Relaxed point defects in C2B5N5 (Cm)

Each is one defect in a periodic cell, named by the atoms that it adds and removes. Nearby atoms may have rearranged, and its site needn't be the most stable one. Unless it was free, the lattice is the bulk crystal's, which may come from another functional.

One B vacancy (B44C18N45, charge +1), loosely relaxed in r2SCAN+rVV10:
107
Lattice="-7.5829 0 4.3138 4.9492 0 8.37 2.4746 11.234 4.185" pbc="T T T"
C -0.224 0.1 1.428
N 0.004 2.416 1.692
C -0.326 1.294 2.255
B -0.325 3.663 2.308
C -0.729 1.228 3.611
N -0.737 6.207 3.605
N -4.101 2.501 3.679
N -0.695 3.741 3.684
C -0.894 0.025 4.247
B 2.423 1.231 4.28
B 2.446 3.764 4.288
B -0.883 4.993 4.341
B 2.441 6.298 4.289
B -0.906 7.462 4.311
B 2.447 8.858 4.266
B -4.264 1.243 4.379
B -0.868 2.506 4.359
B -4.253 3.754 4.383
C -1.176 -0.001 5.658
N 2.131 1.237 5.693
N 2.155 3.766 5.7
N -1.196 4.979 5.736
N 2.148 6.299 5.697
N -1.197 7.468 5.728
N 2.156 8.837 5.68
N -1.22 9.969 5.731
N -4.544 1.239 5.793
N -1.185 2.455 5.752
N -4.534 3.77 5.797
N -4.547 6.305 5.802
C 2.046 10.064 6.321
C -1.316 1.227 6.376
B 1.998 2.499 6.399
B -1.343 3.74 6.435
B 2.006 5.023 6.4
B -1.35 6.227 6.443
B 1.996 7.549 6.398
B -1.358 8.719 6.437
B -1.358 11.225 6.443
B -4.704 2.501 6.488
B -4.691 5.031 6.495
B -4.7 7.569 6.506
C -1.591 1.222 7.741
C 1.739 10.053 7.697
N 1.698 2.499 7.808
N -1.633 3.761 7.818
N 1.717 5.012 7.814
N 1.704 7.514 7.808
N -4.991 2.5 7.903
N -4.987 5.037 7.906
N -1.644 6.226 7.853
N -4.996 7.582 7.909
N -1.649 8.714 7.855
N -1.653 11.221 7.856
C 4.961 0.302 8.393
C -1.744 0.039 8.461
B 1.551 1.242 8.508
B -1.75 2.512 8.458
B 1.571 3.751 8.518
B 4.934 4.683 8.466
B -1.798 4.981 8.549
B 1.563 6.254 8.52
B 4.908 7.346 8.455
B 1.561 8.752 8.491
B 4.89 9.923 8.457
B -1.799 7.464 8.565
B -1.806 9.968 8.559
N -2.033 2.47 9.835
C -2.03 0.074 9.89
N 1.274 1.245 9.926
N 1.286 3.761 9.933
N 4.688 4.854 9.877
N 1.276 6.28 9.933
N 4.617 7.403 9.86
N 1.278 8.793 9.92
N 4.589 9.939 9.865
N -2.104 4.921 9.953
N -2.095 7.423 9.979
N -2.1 9.947 9.972
C -2.176 1.342 10.572
B 1.139 2.501 10.637
B -2.239 3.645 10.611
B 1.134 5.014 10.639
B 4.502 6.148 10.556
B 1.124 7.528 10.645
B 4.459 8.68 10.56
C 1.15 10.02 10.58
B 4.45 11.209 10.571
B -2.247 6.15 10.675
B -2.243 8.682 10.672
B -2.233 11.211 10.672
C -2.47 1.617 11.939
N -2.518 3.297 11.976
N 4.175 8.707 11.976
C 0.868 10.043 11.961
N 4.163 11.218 11.985
N 0.843 5.014 12.053
N -2.529 6.029 12.084
N 0.833 7.518 12.059
N -2.538 8.639 12.08
N -2.541 11.196 12.08
B 4.016 9.967 12.684
B 0.689 6.262 12.76
B 0.693 8.766 12.751
N 0.404 8.848 14.179
C 0.278 10.103 14.819
C -0.017 10.225 16.189

One B vacancy (B44C18N45, charge -1), loosely relaxed in r2SCAN+rVV10:
107
Lattice="-7.5829 0 4.3138 4.9492 0 8.37 2.4746 11.234 4.185" pbc="T T T"
C -0.263 0.029 1.477
N -0.276 2.372 1.569
C -0.415 1.24 2.223
B -0.433 3.629 2.212
C -0.705 1.199 3.612
N -0.737 3.719 3.639
N -0.745 6.208 3.595
N -4.126 2.504 3.665
B 2.402 1.24 4.272
B -0.876 2.485 4.343
B 2.428 3.757 4.283
B -0.891 4.97 4.311
B 2.449 6.279 4.298
B -0.903 7.464 4.296
B 2.469 8.82 4.299
B -4.3 1.25 4.361
B -4.288 3.752 4.372
N 2.134 1.244 5.688
N 2.151 3.762 5.697
N -1.184 4.968 5.723
N 2.166 6.282 5.71
N -1.195 7.471 5.712
N 2.18 8.804 5.715
N -1.224 9.976 5.719
N -4.597 1.25 5.771
N -1.171 2.453 5.757
N -4.573 3.769 5.785
N -4.553 6.294 5.803
C -1.296 1.213 6.393
B 2.004 2.498 6.397
B -1.328 3.725 6.441
B 2.018 5.014 6.408
B -1.337 6.226 6.42
B 2.024 7.532 6.426
B -1.358 8.728 6.42
C 2.058 10.046 6.358
B -1.37 11.232 6.43
B -4.751 2.504 6.473
B -4.714 5.024 6.492
B -4.695 7.554 6.521
C -1.58 1.223 7.768
N 1.701 2.499 7.804
N -1.615 3.758 7.834
N 1.727 5.004 7.82
N -1.628 6.241 7.829
N 1.733 7.497 7.833
N -1.658 8.73 7.832
C 1.774 10.016 7.751
N -1.672 11.232 7.84
N -5.025 2.503 7.889
N -4.997 5.024 7.905
N -4.981 7.549 7.925
C 4.973 0.163 8.426
B 4.948 4.807 8.437
B 4.921 7.411 8.445
B 4.88 9.955 8.448
C 1.629 11.222 8.449
C -1.728 0.031 8.479
B 1.558 1.245 8.505
B -1.746 2.507 8.509
B 1.58 3.746 8.517
B -1.767 4.999 8.533
B 1.583 6.248 8.53
B -1.789 7.484 8.54
B 1.598 8.752 8.524
B -1.822 9.983 8.539
C -2.023 0.054 9.919
N 1.259 1.25 9.916
N -2.028 2.48 9.902
N 1.28 3.76 9.929
N 4.657 4.887 9.857
N -2.05 4.974 9.93
N 1.289 6.273 9.944
N 4.633 7.43 9.857
N 4.601 9.956 9.862
C 1.332 11.227 9.872
N -2.075 7.465 9.954
N 1.302 8.785 9.954
N -2.117 9.972 9.951
B 4.499 6.158 10.543
C -2.171 1.313 10.617
B 1.126 2.501 10.627
B -2.19 3.717 10.639
B 1.133 5.011 10.64
B 4.472 8.698 10.556
C 1.173 10.027 10.604
B 4.459 11.218 10.569
B -2.211 6.201 10.657
B 1.141 7.524 10.664
B -2.242 8.717 10.655
B -2.275 11.228 10.655
C -2.456 1.38 12.005
N -2.463 3.585 11.982
N 4.181 8.715 11.97
C 0.887 10.037 11.991
N 4.174 11.224 11.981
N 0.832 5.011 12.051
N -2.5 6.14 12.064
N 0.846 7.51 12.073
N -2.533 8.687 12.065
N -2.561 11.216 12.067
B 4.021 9.974 12.677
B 0.686 6.257 12.761
B 0.708 8.767 12.768
N 0.414 8.826 14.19
C 0.291 10.089 14.832
C 0.008 10.141 16.214

One B vacancy (B44C18N45, charge -3), loosely relaxed in r2SCAN+rVV10:
107
Lattice="-7.5829 0 4.3138 4.9492 0 8.37 2.4746 11.234 4.185" pbc="T T T"
C -0.279 0.007 1.428
N -0.269 2.474 1.501
C -0.413 1.23 2.149
B -0.355 3.764 2.213
C -0.69 1.224 3.535
N -0.744 3.764 3.606
N -0.78 6.244 3.608
N -4.062 2.495 3.67
C -0.83 0.01 4.229
B 2.45 1.24 4.277
B -0.882 2.512 4.292
B 2.48 3.764 4.281
B -0.97 5.009 4.298
B 2.472 6.266 4.29
B -0.984 7.487 4.316
B 2.416 8.725 4.257
B -4.259 1.248 4.371
B -4.26 3.766 4.355
C -1.13 0.009 5.66
N 2.131 1.243 5.691
N -1.193 2.465 5.712
N 2.202 3.756 5.705
N -1.296 4.974 5.708
N 2.26 6.27 5.731
N -1.33 7.477 5.718
N 2.206 8.789 5.706
N -4.552 1.256 5.779
N -4.548 3.761 5.772
C 2.068 10.023 6.346
C -1.303 1.224 6.374
B 2.017 2.492 6.393
B -1.404 3.726 6.421
B 2.092 5.012 6.419
B -4.768 5.055 6.443
B -1.468 6.229 6.421
B 2.095 7.524 6.435
B -1.482 8.726 6.432
B -1.426 11.228 6.432
B -4.685 2.514 6.477
C 1.793 10.032 7.735
C -1.596 1.216 7.756
N 1.728 2.497 7.809
N -1.693 3.744 7.828
N 1.785 5 7.828
N -1.699 6.232 7.841
N 1.751 7.492 7.829
N -1.677 11.231 7.845
N -4.98 0.005 7.901
N -4.974 2.508 7.896
N -4.971 5.01 7.901
N -5.089 7.491 7.898
N -1.72 8.724 7.851
C -1.758 0.002 8.446
B 4.929 2.505 8.438
B 4.906 9.913 8.438
B 1.533 1.239 8.501
B -1.794 2.495 8.523
B 1.625 3.746 8.524
B -1.846 4.99 8.543
B 1.602 6.249 8.536
B 1.639 8.744 8.515
B -1.812 7.476 8.587
B -1.827 9.981 8.566
C -2.08 0.002 9.87
N 1.241 1.245 9.913
N -2.082 2.45 9.945
N 1.352 3.749 9.934
N 4.951 5.007 9.927
N 1.247 6.266 9.922
N 1.318 8.789 9.926
N 4.735 9.956 9.915
N -2.065 4.956 9.957
N -1.949 7.454 10.012
N -2.066 9.981 9.968
N 5.512 7.514 10.317
C -2.217 1.211 10.597
B 1.161 2.496 10.63
B 1.122 5.006 10.647
B 1.038 7.523 10.643
C 1.178 10.023 10.57
B 4.484 11.201 10.575
B -2.213 3.717 10.672
B -1.875 6.194 10.748
B 4.889 6.284 10.691
B -2.248 8.721 10.75
B 4.798 8.714 10.682
B -2.225 11.225 10.677
C 0.855 10.024 11.947
C -2.509 1.217 11.982
N 0.747 4.99 12.008
N 0.569 7.508 11.97
N 4.132 8.733 11.995
N 4.135 11.228 11.985
N -2.497 3.754 12.08
N -1.553 6.042 12.136
N -2.684 8.729 12.051
C 7.402 11.231 12.537
B -0.006 6.232 12.596
B 0.503 8.734 12.685
B 3.929 9.977 12.678
B -2.228 5 12.82
N 0.101 6.253 14.099
N 0.132 8.806 14.082
N 3.611 9.977 14.09
B -0.46 7.499 14.741
C 0.149 10.002 14.748
C -0.101 10.02 16.159

One B vacancy (B44C18N45, charge -2, atomic moments summing to 0.7 μB), relaxed in r2SCAN+rVV10:
107
Lattice="-7.5829 0 4.3138 4.9492 0 8.37 2.4746 11.234 4.185" pbc="T T T"
C -0.231 0.007 1.471
N -0.191 2.404 1.6
B -3.852 0.004 2.247
C -0.373 1.253 2.211
B -0.398 3.654 2.222
C -0.704 1.2 3.604
N -0.744 6.227 3.618
N -4.161 0.005 3.651
N -4.157 2.503 3.655
N -0.739 3.737 3.651
C -7.527 0.047 4.348
B 2.397 1.251 4.273
B -0.879 2.49 4.341
B 2.42 3.748 4.28
B -0.896 4.981 4.327
B 2.45 6.248 4.289
B -0.902 7.479 4.311
B 2.48 8.758 4.281
B -4.335 1.254 4.353
B -4.33 3.747 4.356
N 2.14 1.252 5.692
N 2.15 3.756 5.694
N -1.193 4.972 5.741
N 2.171 6.267 5.702
N -1.196 7.482 5.725
N 2.191 8.785 5.701
N -1.224 9.985 5.725
N -4.623 1.255 5.764
N -1.181 2.452 5.761
N -4.602 3.759 5.77
N -4.56 6.269 5.783
C -1.305 1.214 6.404
B 2.017 2.501 6.403
B 2.028 5.005 6.404
B -1.34 6.233 6.432
B 2.033 7.523 6.413
B -1.359 8.738 6.427
C 2.072 10.036 6.356
B -4.766 0.007 6.467
B -4.788 2.503 6.463
B -1.338 3.722 6.459
B -4.734 5.006 6.476
B -4.693 7.523 6.497
N 1.706 -0.001 7.803
C -1.586 1.212 7.784
N 1.708 2.5 7.807
N 1.729 4.999 7.813
N -1.626 6.25 7.838
N 1.739 7.486 7.819
N -1.658 8.742 7.836
C -4.926 10.046 7.83
C 1.776 10.016 7.75
N -5.041 0.002 7.882
N -5.039 2.503 7.884
N -1.624 3.754 7.854
N -5.005 5.003 7.892
N -4.978 7.497 7.903
B 4.941 4.91 8.43
C 1.623 11.226 8.448
C -1.725 0.002 8.474
B 1.566 1.251 8.509
B 1.592 3.745 8.516
B 1.588 6.242 8.519
B -1.785 7.497 8.545
B 4.93 7.473 8.456
B 1.602 8.745 8.506
B -1.833 9.994 8.538
B 4.879 9.986 8.455
B -1.756 2.5 8.552
B -1.767 5.006 8.552
C -2.014 0.005 9.901
N 1.258 1.253 9.916
N -2.038 2.467 9.947
N 1.281 3.756 9.923
N 4.673 4.941 9.883
N -2.044 4.996 9.941
N 1.29 6.265 9.93
N 4.638 7.468 9.873
N 1.304 8.777 9.932
N -2.122 9.989 9.949
N 4.603 9.979 9.87
C 1.323 11.226 9.873
N -2.067 7.493 9.955
C -2.161 1.244 10.619
B 1.112 2.502 10.623
B 1.126 5.005 10.627
B 4.507 6.189 10.563
B 1.143 7.516 10.641
B 4.476 8.722 10.569
C 1.172 10.015 10.592
B 4.468 11.233 10.578
B -2.222 3.743 10.702
B -2.203 6.231 10.666
B -2.241 8.741 10.658
C -2.421 1.211 11.983
N -2.533 3.739 12.021
N 0.816 5 12.033
N 0.849 7.488 12.047
N 4.184 8.73 11.983
C 0.891 10.018 11.974
N -2.488 6.236 12.074
N -2.528 8.736 12.069
B 0.674 6.241 12.741
B 0.715 8.74 12.743
B 4.026 9.986 12.686
N 0.424 8.784 14.159
C 0.303 10.035 14.818

One C vacancy (B45C17N45, charge +2), loosely relaxed in r2SCAN+rVV10:
107
Lattice="-7.5829 0 4.3138 4.9492 0 8.37 2.4746 11.234 4.185" pbc="T T T"
C -0.299 0.017 1.431
N -0.329 2.435 1.512
C -0.434 1.231 2.048
B -0.474 3.725 2.206
N -0.762 3.656 3.612
N -0.75 6.198 3.624
N -4.082 2.502 3.678
B 2.43 1.249 4.288
B -0.921 2.483 4.347
B 2.451 3.754 4.295
B -0.904 4.959 4.328
B 2.452 6.251 4.3
B -0.9 7.467 4.327
B 2.459 8.754 4.267
B -4.267 1.247 4.373
B -4.24 3.751 4.382
C -1.173 0.02 5.655
N 2.125 1.254 5.696
N -1.193 2.413 5.724
N 2.16 3.766 5.706
N -1.188 4.945 5.729
N 2.16 6.285 5.713
N -1.182 7.464 5.737
N 2.152 8.814 5.712
N -1.198 9.976 5.739
N -4.566 1.253 5.783
N -4.537 3.76 5.793
N -4.535 6.274 5.799
C 2.019 10.019 6.324
C -1.328 1.206 6.409
B 2.005 2.506 6.404
B -1.34 3.717 6.445
B 2.018 5.017 6.412
B -1.334 6.218 6.439
B 2.005 7.52 6.428
B -1.344 8.726 6.439
B -1.355 11.231 6.442
B -4.714 0 6.486
B -4.698 2.502 6.491
B -4.685 5.012 6.498
B -4.686 7.519 6.509
C 1.736 10.091 7.724
C -1.602 1.216 7.769
N 1.721 2.506 7.816
N -1.622 3.732 7.847
N 1.732 5.017 7.823
N -1.621 6.225 7.848
N 1.721 7.525 7.827
N -1.635 8.728 7.85
C -4.949 10.03 7.816
N -5.007 0 7.897
N -5.001 2.505 7.901
N -4.983 5.01 7.91
N -4.982 7.506 7.917
N -1.645 11.232 7.853
B 4.935 2.497 8.415
B 1.559 1.247 8.513
B -1.766 2.498 8.546
B 1.582 3.756 8.521
B 4.927 4.991 8.464
B 1.578 6.258 8.53
B 4.928 7.483 8.469
B 1.574 8.766 8.517
B 4.908 9.984 8.471
C 1.58 11.219 8.457
B -1.769 4.987 8.552
B -1.776 7.481 8.552
B -1.802 9.982 8.552
C -2.03 -0.001 9.874
N 1.28 1.252 9.928
N 1.307 3.761 9.935
N 4.63 4.952 9.881
N 1.293 6.275 9.938
N 4.637 7.464 9.882
N 1.286 8.797 9.929
N 4.61 9.976 9.881
N -2.056 2.454 9.962
N -2.058 4.965 9.964
N -2.065 7.474 9.964
N -2.093 9.98 9.965
C -2.183 1.216 10.593
B 1.143 2.502 10.633
B 1.149 5.01 10.641
B 4.488 6.219 10.585
B 4.482 8.724 10.583
C 1.153 10.007 10.568
B 4.462 11.231 10.584
B -2.209 3.723 10.67
B -2.209 6.226 10.668
B 1.137 7.51 10.652
B -2.222 8.73 10.669
C -2.473 1.22 11.978
N 4.192 8.717 11.994
C 0.876 10.021 11.954
N 4.173 11.229 11.994
N -2.507 3.744 12.081
N 0.863 5.005 12.052
N -2.504 6.229 12.082
N 0.853 7.495 12.054
N -2.518 8.73 12.081
C 0.734 11.226 12.638
C -2.617 0.015 12.66
B 0.71 8.739 12.735
B 4.03 9.977 12.695
B 0.705 6.244 12.759
N 0.417 8.79 14.161
C 0.288 10.021 14.793

One C vacancy (B45C17N45, charge -2), loosely relaxed in r2SCAN+rVV10:
107
Lattice="-7.5829 0 4.3138 4.9492 0 8.37 2.4746 11.234 4.185" pbc="T T T"
N -0.248 2.515 1.413
C -0.252 0.087 1.479
C -0.398 1.35 2.152
B -0.424 3.719 2.185
N -0.703 3.518 3.547
B -0.714 1.602 3.632
N -0.738 6.131 3.613
N -4.13 2.507 3.668
C -0.852 0.203 4.326
B 2.368 1.255 4.275
B 2.407 3.76 4.292
B -0.869 4.775 4.287
B 2.449 6.267 4.318
B -0.9 7.407 4.305
B 2.479 8.78 4.333
C -7.547 0.043 4.356
B -4.278 1.25 4.367
B -4.247 3.753 4.382
C -1.142 0.032 5.735
N 2.091 1.259 5.692
N 2.121 3.779 5.705
N -1.161 4.886 5.716
N 2.159 6.304 5.728
N -1.189 7.434 5.717
N 2.188 8.84 5.748
N -1.227 9.963 5.725
N -4.582 1.258 5.776
N -1.143 2.385 5.819
N -4.549 3.767 5.793
N -4.53 6.28 5.813
B 1.939 0.001 6.386
B 1.938 2.512 6.391
B 1.986 5.036 6.414
B -1.32 6.159 6.397
B 2.021 7.576 6.445
B -1.351 8.705 6.416
C 2.063 10.121 6.404
B -1.37 11.225 6.433
B -4.746 0.006 6.476
C -1.289 1.244 6.482
B -4.717 2.507 6.49
B -1.308 3.628 6.455
B -4.691 5.018 6.506
B -4.676 7.533 6.538
N 1.67 2.509 7.809
N 1.702 5.033 7.828
N -1.621 6.218 7.821
N 1.728 7.564 7.85
N -1.649 8.723 7.828
C 1.771 10.182 7.785
N -1.671 11.232 7.841
N -5.044 0.006 7.884
C -1.586 1.206 7.862
N -5.024 2.513 7.897
N -1.62 3.732 7.88
N -4.992 5.019 7.917
N -4.966 7.517 7.946
C -4.928 10.049 7.864
B 4.969 2.527 8.41
B 1.517 1.244 8.506
B 1.544 3.763 8.516
B -1.772 4.983 8.54
B 4.939 5.011 8.45
B 1.57 6.296 8.53
B -1.782 7.474 8.524
B 4.909 7.496 8.456
B 1.599 8.852 8.532
B -1.815 9.983 8.537
B 4.857 9.994 8.454
B -1.759 2.494 8.582
C -2.021 -0.001 9.933
N 1.242 1.251 9.92
N 1.269 3.771 9.931
N -2.067 4.984 9.95
N 4.66 4.983 9.85
N 1.285 6.291 9.943
N -2.078 7.483 9.941
N 4.627 7.472 9.871
N -2.116 9.985 9.949
N 4.574 9.978 9.869
N -2.056 2.464 9.992
N 1.302 8.813 9.954
C -2.177 1.221 10.63
B 1.122 2.504 10.63
B 1.139 5.024 10.641
B -2.221 6.239 10.649
B 4.497 6.206 10.576
B -2.25 8.739 10.649
B 4.455 8.723 10.572
C 1.181 10.057 10.613
B -2.21 3.74 10.666
B 1.146 7.547 10.659
C -2.455 1.232 12.001
N 4.171 8.689 11.983
C 0.895 10.024 12.004
N 4.141 11.221 11.987
N -2.491 3.781 12.052
N 0.85 5.011 12.055
N -2.509 6.255 12.058
N 0.858 7.502 12.071
N -2.549 8.74 12.062
B 4.003 9.959 12.682
C 0.749 11.227 12.701
B 0.71 6.257 12.768
B 0.723 8.758 12.767
N 0.432 8.788 14.195
C 0.301 10.033 14.85

One C vacancy (B45C17N45, charge -4), loosely relaxed in r2SCAN+rVV10:
107
Lattice="-7.5829 0 4.3138 4.9492 0 8.37 2.4746 11.234 4.185" pbc="T T T"
N 0.813 2.827 1.701
B -3.824 0 2.267
B 0.027 3.803 2.335
N -0.772 6.238 3.631
N -4.13 2.502 3.663
N -0.452 3.754 3.719
C 0.146 1.211 3.99
B 1.819 1.241 4.124
C -0.558 0.041 4.346
B 2.446 3.693 4.257
B -0.841 4.976 4.343
B 2.505 6.226 4.28
B -0.934 7.487 4.324
B 2.453 8.748 4.259
B -4.365 1.241 4.373
B -0.525 2.472 4.439
B -4.203 3.748 4.39
C 1.937 11.152 5.549
C -1.186 0.017 5.65
N -4.79 1.231 5.718
N 2.015 1.245 5.681
N -1.249 2.465 5.723
N 2.181 3.75 5.701
N -1.237 4.974 5.733
N 2.184 6.262 5.689
N -1.217 7.472 5.741
N 2.165 8.782 5.688
N -1.234 9.976 5.741
N -4.496 3.769 5.772
N -4.432 6.278 5.793
B 1.924 0.016 6.379
C -1.385 1.229 6.372
B -5.27 2.537 6.376
B 1.989 2.476 6.383
B -1.442 3.717 6.423
B 2.035 4.993 6.389
B -1.382 6.219 6.442
B 2.016 7.532 6.39
B -1.359 8.732 6.442
C 2.068 10.083 6.376
B -4.853 0.001 6.456
B -4.602 4.991 6.482
B -4.625 7.526 6.496
C -1.688 1.224 7.735
N 1.721 2.499 7.814
N -1.736 3.753 7.827
N 1.728 5.001 7.806
N 1.703 7.499 7.8
C 1.923 10.047 7.8
N -5.148 2.5 7.868
N -4.914 4.991 7.896
N -1.678 6.223 7.858
N -4.93 7.482 7.898
N -1.653 8.718 7.851
N -1.644 11.222 7.853
C -1.805 0.01 8.422
B 4.815 9.997 8.431
B 1.57 1.245 8.516
B -1.86 2.497 8.502
B 1.597 3.743 8.51
B 4.91 4.943 8.483
B 1.573 6.258 8.495
B 4.877 7.472 8.458
B 1.617 8.786 8.494
B -1.854 4.974 8.561
B -1.805 7.478 8.558
B -1.806 9.981 8.554
C 4.566 1.112 8.833
B 5.176 2.502 8.778
C -2.034 0.045 9.842
N 1.279 1.25 9.929
N -2.051 2.447 9.929
N 1.317 3.755 9.927
N 4.618 4.991 9.899
N 1.305 6.269 9.918
N 4.554 7.483 9.865
N 1.286 8.782 9.918
N 4.539 9.98 9.865
N -2.128 4.94 9.983
N -2.088 7.459 9.97
N -2.111 9.963 9.952
C -2.112 1.242 10.604
B 1.143 2.496 10.639
B 1.193 5.009 10.627
B 4.432 6.234 10.576
B 1.152 7.529 10.625
B 4.414 8.748 10.564
C 1.112 10.033 10.552
B -2.259 3.667 10.711
B -2.256 6.205 10.672
B -2.247 8.729 10.666
C 0.825 10.025 11.924
N 0.948 5.008 12.044
N 0.885 7.495 12.038
N 4.139 8.732 11.988
N -2.681 11.203 12.029
N 4.143 11.227 11.995
N -2.527 3.663 12.125
N -2.55 6.203 12.081
N -2.536 8.711 12.075
C 7.127 11.096 12.546
B 0.783 6.248 12.749
B 0.715 8.755 12.71
B 4.001 9.989 12.697
N 0.453 8.792 14.134
C 0.281 10.049 14.757
C -0.077 9.997 16.105

One C vacancy (B45C17N45, charge +1, atomic moments summing to 0.7 μB), loosely relaxed in r2SCAN+rVV10:
107
Lattice="-7.5829 0 4.3138 4.9492 0 8.37 2.4746 11.234 4.185" pbc="T T T"
C -0.263 0.03 1.368
N -0.282 2.459 1.423
C -0.38 1.256 1.955
B -0.465 3.674 2.213
N -0.764 3.521 3.62
N -0.757 6.136 3.622
N -4.098 2.502 3.676
C -0.908 0.21 4.317
B 2.433 1.25 4.292
B 2.447 3.761 4.3
B -0.906 4.855 4.314
B 2.444 6.265 4.313
B -0.906 7.421 4.316
B 2.455 8.772 4.292
B -4.275 1.246 4.372
B -0.92 2.228 4.35
B -4.244 3.752 4.382
C -1.177 0.024 5.7
N 2.13 1.255 5.701
N 2.159 3.776 5.712
N -1.191 4.913 5.718
N 2.153 6.309 5.726
N -1.191 7.444 5.726
N 2.148 8.859 5.74
N -1.206 9.964 5.736
N -4.566 1.253 5.786
N -1.196 2.394 5.752
N -4.539 3.764 5.796
N -4.538 6.275 5.801
C 2.025 10.098 6.349
B 2.004 2.512 6.408
B -1.339 3.686 6.441
B 2.012 5.035 6.418
B -1.336 6.192 6.421
B 1.998 7.562 6.442
B -1.349 8.71 6.432
B -1.36 11.224 6.441
C -1.332 1.205 6.455
B -4.697 2.505 6.494
B -4.689 5.017 6.504
B -4.691 7.52 6.519
C -1.6 1.212 7.805
N 1.72 2.513 7.821
N -1.62 3.729 7.847
N 1.727 5.04 7.828
N -1.623 6.22 7.833
N 1.714 7.578 7.839
N -1.644 8.722 7.843
C -4.943 10.021 7.8
C 1.726 10.223 7.763
N -4.995 2.508 7.906
N -4.988 5.019 7.917
N -4.988 7.517 7.93
N -1.66 11.229 7.85
B 1.559 1.247 8.514
B 1.58 3.771 8.523
B -1.767 4.985 8.539
B 4.929 4.983 8.468
B 1.575 6.297 8.528
B -1.78 7.474 8.544
B 4.921 7.474 8.472
B 1.57 8.859 8.512
B -1.809 9.978 8.55
B 4.903 9.98 8.473
B -1.761 2.499 8.551
N 1.276 1.249 9.928
N 1.3 3.768 9.936
N 4.631 4.926 9.888
N -2.054 4.971 9.949
N 1.291 6.29 9.937
N 4.63 7.449 9.886
N 1.286 8.818 9.933
N 4.608 9.969 9.884
N -2.046 2.461 9.957
N -2.068 7.472 9.96
N -2.098 9.978 9.964
C -2.171 1.218 10.581
B 1.139 2.504 10.632
B 1.147 5.021 10.639
B 4.483 6.189 10.585
B 1.138 7.529 10.649
B 4.475 8.711 10.585
C 1.156 10.022 10.589
B 4.46 11.227 10.588
B -2.201 3.732 10.655
B -2.211 6.223 10.664
B -2.227 8.727 10.668
B -2.241 11.233 10.673
C -2.455 1.219 11.95
N 4.184 8.69 11.995
C 0.881 10.015 11.972
N 4.172 11.221 11.998
N -2.494 3.759 12.052
N 0.858 5.007 12.052
N -2.505 6.225 12.08
N 0.853 7.499 12.054
N -2.523 8.724 12.082
N -2.529 11.232 12.086
C -2.6 0.009 12.628
B -2.622 2.507 12.684
B 0.712 8.739 12.743
B 4.026 9.96 12.693
C 0.739 11.218 12.656
B 0.704 6.249 12.758
C 0.452 11.228 14.065
N 0.419 8.779 14.164
C 0.294 10.014 14.789

One C vacancy (B45C17N45, charge -1, atomic moments summing to 0.5 μB), loosely relaxed in r2SCAN+rVV10:
107
Lattice="-7.5829 0 4.3138 4.9492 0 8.37 2.4746 11.234 4.185" pbc="T T T"
N -0.243 2.507 1.393
C -0.258 0.105 1.462
C -0.388 1.357 2.125
B -0.456 3.705 2.165
N -0.769 3.452 3.528
B -0.742 1.704 3.627
N -0.771 6.1 3.61
N -4.122 2.506 3.674
C -7.551 0.049 4.34
C -0.895 0.208 4.327
B 2.418 1.255 4.29
B 2.428 3.764 4.302
B -0.903 4.746 4.287
B 2.437 6.273 4.32
B -0.92 7.388 4.302
B 2.454 8.789 4.326
B -4.275 1.249 4.372
B -4.248 3.754 4.387
C -1.14 0.04 5.724
N 2.125 1.255 5.701
N 2.142 3.78 5.714
N -1.156 4.876 5.714
N 2.149 6.313 5.732
N -1.204 7.424 5.713
N -1.233 9.957 5.725
N -4.563 1.258 5.785
N -1.026 2.39 5.846
N -4.545 3.769 5.799
N -4.545 6.284 5.815
N 2.158 8.861 5.753
B 1.965 2.512 6.401
B 1.994 5.039 6.418
B -1.324 6.154 6.397
B 2.001 7.58 6.447
B -1.363 8.697 6.414
C 2.03 10.129 6.397
B -1.375 11.221 6.434
B -4.722 0.005 6.484
C -1.245 1.256 6.485
B -4.698 2.509 6.497
B -1.254 3.633 6.472
B -4.695 5.021 6.51
B -4.695 7.536 6.536
N 1.693 2.51 7.818
N 1.708 5.037 7.831
N -1.615 6.215 7.821
N 1.714 7.569 7.85
N -1.655 8.721 7.828
C 1.729 10.193 7.782
N -1.67 11.23 7.844
N -5.017 0.004 7.895
C -1.574 1.213 7.856
N -5.001 2.513 7.908
N -1.589 3.734 7.883
N -4.996 5.023 7.922
N -4.991 7.527 7.946
C -4.946 10.053 7.852
B 4.935 5.008 8.448
C -1.733 -0.001 8.504
B 1.532 1.243 8.511
B 1.554 3.766 8.521
B -1.757 4.984 8.543
B 1.564 6.296 8.534
B -1.782 7.471 8.524
B 4.907 7.49 8.461
B 1.573 8.853 8.526
B -1.815 9.98 8.539
B 4.88 9.989 8.464
B -1.737 2.5 8.583
N 4.637 4.968 9.849
C -2.027 0.003 9.917
N 1.252 1.248 9.925
N 1.272 3.77 9.935
N -2.056 4.988 9.949
N 1.278 6.294 9.946
N -2.075 7.483 9.942
N 4.614 7.461 9.875
N 1.286 8.817 9.949
N 4.587 9.973 9.877
N -2.042 2.467 9.988
N -2.107 9.985 9.954
C -2.171 1.225 10.617
B 1.121 2.505 10.633
B 1.133 5.024 10.644
B 4.471 6.194 10.575
B 4.453 8.714 10.576
C 1.17 10.047 10.608
B 4.438 11.23 10.582
B -2.197 3.745 10.66
B -2.216 6.239 10.652
B 1.133 7.544 10.661
B -2.24 8.736 10.654
C -2.447 1.235 11.987
N -2.484 3.783 12.045
N 4.162 8.675 11.985
C 0.886 10.025 11.992
N 4.149 11.215 11.993
N 0.845 5.012 12.058
N -2.509 6.252 12.062
N 0.846 7.504 12.071
N -2.542 8.737 12.068
B -2.602 2.53 12.701
B 4 9.948 12.683
B 0.698 6.256 12.77
B 0.708 8.758 12.761
N 0.413 8.792 14.19
C 0.286 10.034 14.839
